Relaxed point defects in YMg2 (Fd-3m)

Each is one defect in a periodic cell, named by the atoms that it adds and removes. Nearby atoms may have rearranged, and its site needn't be the most stable one. Unless it was free, the lattice is the bulk crystal's, which may come from another functional.

One interstitial H atom (HMg8Y4), relaxed in r2SCAN with the lattice free:
13
Lattice="4.2916 -4.2916 0 8.5804 -0.0029 -0.0328 8.5505 -8.6161 8.5132" pbc="T T T"
Y 5.417 -3.212 1.046
Mg 10.768 -4.315 2.077
Mg 8.606 -2.153 2.077
Y 7.454 -5.467 3.132
H 14.527 -6.977 3.253
Mg 10.733 -6.479 4.21
Mg 4.3 -4.329 4.254
Y 13.933 -7.571 5.227
Mg 10.727 -8.63 6.346
Mg 8.583 -6.485 6.346
Y 16.106 -9.69 7.406
Mg 10.729 -10.775 8.461
Mg 12.879 -8.625 8.46
